Relaxed point defects in GeO (P212121)

Each is one defect in a periodic cell, named by the atoms that it adds and removes. Nearby atoms may have rearranged, and its site needn't be the most stable one. Unless it was free, the lattice is the bulk crystal's, which may come from another functional.

One interstitial F atom (FGe32O32, charge -1), loosely relaxed in r2SCAN:
65
Lattice="0 10.0658 0 -9.2443 5.0329 0 0 0 10.6061" pbc="T T T"
Ge -0.574 2.57 0.121
Ge -0.485 7.586 0.129
Ge -5.196 12.674 0.146
Ge -5.16 7.551 0.172
O -5.902 9.302 0.622
O -6.003 4.31 0.689
O -1.333 4.274 0.709
O -1.407 9.197 0.782
O -4.392 7.836 1.943
O -0.036 2.58 1.975
O -4.633 2.714 1.999
O -9.122 12.707 1.992
F -6.738 7.161 2.115
Ge -8.284 6.058 2.518
Ge -1.32 3.928 2.637
Ge -6.062 3.979 2.616
Ge -5.81 9.102 2.616
Ge -3.183 11.709 2.639
Ge -3.299 6.454 2.674
Ge -1.449 8.623 2.671
Ge -7.842 11.448 2.651
O -4.324 10.261 3.239
O -4.808 5.233 3.294
O -9.243 10.191 3.271
O -0.659 10.104 3.484
O -8.04 6.493 4.439
O -3.326 6.723 4.635
O -7.846 11.733 4.603
O -3.184 1.838 4.671
Ge -8.931 4.861 5.135
Ge -4.154 4.994 5.102
Ge -8.682 10.046 5.13
Ge -3.878 10.16 5.11
Ge -6.567 7.408 5.235
Ge -1.809 7.532 5.444
Ge -6.336 12.553 5.42
Ge -1.664 2.547 5.536
O -5.691 5.774 5.924
O -5.502 10.861 5.917
O -0.959 5.847 5.961
O -1.003 0.797 6.1
O -7.089 7.391 7.182
O -2.331 7.428 7.319
O -6.935 12.403 7.279
O -2.306 2.423 7.397
Ge -5.652 6.221 7.811
Ge -0.94 6.161 7.913
Ge -8.252 8.688 7.943
Ge -5.541 11.131 7.876
Ge -0.945 1.125 8.022
Ge -3.586 3.673 8.012
Ge -3.59 8.699 7.991
Ge -8.172 13.71 7.956
O -6.781 4.873 8.535
O -2.212 4.945 8.635
O -6.818 9.885 8.552
O -2.206 9.948 8.687
O -8.281 8.409 9.91
O -3.642 8.355 9.892
O -8.279 13.518 9.925
O -3.65 3.408 9.962
Ge -7.443 5.183 10.4
Ge -7.419 10.087 10.417
Ge -2.832 5.12 10.482
Ge -2.885 10.034 10.523

One interstitial F atom (FGe32O32, charge +1), loosely relaxed in r2SCAN:
65
Lattice="0 10.0658 0 -9.2443 5.0329 0 0 0 10.6061" pbc="T T T"
Ge -0.655 2.538 0.167
Ge -5.213 7.537 0.19
Ge -0.676 7.485 0.225
Ge -4.92 12.322 0.179
F -8.275 5.693 0.354
O -5.865 4.178 0.626
O -1.358 4.283 0.709
O -6.012 9.243 0.702
O -1.401 9.218 0.689
O -4.439 2.656 2.017
O -0.009 2.674 2.027
O -4.577 7.721 2.034
O -9.199 12.728 1.996
Ge -5.851 3.842 2.668
Ge -1.326 3.976 2.661
Ge -3.316 6.467 2.69
Ge -7.883 6.571 2.71
Ge -5.941 8.989 2.657
Ge -1.271 9.022 2.675
Ge -3.222 11.436 2.749
Ge -7.91 11.49 2.682
O -9.181 5.172 3.332
O -4.672 5.166 3.326
O -0.025 5.194 3.327
O -4.643 10.22 3.338
O -3.303 6.788 4.618
O -7.901 11.834 4.621
O -7.926 6.841 4.673
O -3.262 11.799 4.653
Ge -8.654 5.122 5.203
Ge -4.075 5.081 5.191
Ge -8.695 10.12 5.185
Ge -4.059 10.08 5.198
Ge -6.363 12.594 5.424
Ge -1.747 2.559 5.467
Ge -6.405 7.645 5.475
Ge -1.801 7.605 5.455
O -0.964 0.848 6.004
O -5.598 5.914 5.993
O -0.998 5.885 5.988
O -5.596 10.89 5.99
O -7.051 12.425 7.25
O -2.407 2.388 7.302
O -7.02 7.444 7.328
O -2.444 7.424 7.307
Ge -8.465 13.496 7.816
Ge -5.652 6.201 7.907
Ge -1.071 6.17 7.916
Ge -5.693 11.15 7.934
Ge -1.047 1.156 7.964
Ge -3.659 3.62 7.996
Ge -8.334 8.642 8.014
Ge -3.695 8.671 8.006
O -7.014 4.9 8.504
O -2.299 4.912 8.606
O -6.978 9.942 8.625
O -2.321 9.95 8.625
O -3.57 3.249 9.929
O -8.346 8.335 9.948
O -3.705 8.373 9.949
O -8.316 13.21 9.859
Ge -7.242 4.518 10.221
Ge -2.894 5.025 10.479
Ge -7.561 10.023 10.502
Ge -2.888 10.054 10.478

One interstitial F atom (FGe32O32, atomic moments summing to 0.8 μB), loosely relaxed in r2SCAN:
65
Lattice="0 10.0658 0 -9.2443 5.0329 0 0 0 10.6061" pbc="T T T"
Ge -0.54 2.531 0.105
Ge -0.431 7.516 0.104
Ge -5.097 7.509 0.168
Ge -5.161 12.647 0.163
O -5.863 9.252 0.605
O -1.295 4.235 0.699
O -5.986 4.281 0.677
O -1.366 9.124 0.771
O -4.352 7.801 1.948
O -0.027 2.511 1.97
O -4.647 2.711 2.036
O -9.064 12.639 1.968
F -6.724 7.142 2.206
Ge -1.298 3.905 2.619
Ge -6.069 3.994 2.601
Ge -8.253 6.051 2.559
Ge -1.379 8.547 2.638
Ge -5.756 9.091 2.594
Ge -3.303 6.405 2.697
Ge -7.808 11.38 2.663
Ge -3.189 11.712 2.658
O -4.286 10.232 3.247
O -4.816 5.22 3.305
O -9.212 10.139 3.263
O -0.582 10.049 3.418
O -8.055 6.466 4.445
O -3.345 6.72 4.628
O -7.863 11.717 4.595
O -3.193 1.852 4.658
Ge -4.203 5.008 5.136
Ge -3.896 10.187 5.139
Ge -6.611 7.451 5.235
Ge -8.723 10.049 5.154
Ge -8.965 14.919 5.152
Ge -1.852 7.57 5.431
Ge -6.385 12.59 5.399
Ge -1.69 2.587 5.53
O -5.717 5.837 5.936
O -0.987 5.893 5.943
O -5.514 10.928 5.911
O -1.029 0.831 6.067
O -7.137 7.444 7.166
O -2.378 7.461 7.296
O -6.965 12.462 7.255
O -2.329 2.453 7.381
Ge -5.702 6.296 7.821
Ge -0.982 6.205 7.899
Ge -5.573 11.196 7.872
Ge -8.199 13.757 7.95
Ge -0.972 1.15 8.005
Ge -3.611 3.691 8.028
Ge -8.281 8.743 7.951
Ge -3.617 8.733 7.995
O -6.822 4.939 8.554
O -2.245 4.985 8.639
O -6.844 9.938 8.556
O -2.226 9.976 8.687
O -3.605 8.331 9.888
O -8.253 8.397 9.907
O -8.257 13.501 9.907
O -3.631 3.407 9.983
Ge -7.436 5.147 10.422
Ge -7.385 10.059 10.438
Ge -2.801 5.104 10.501
Ge -2.842 10 10.543
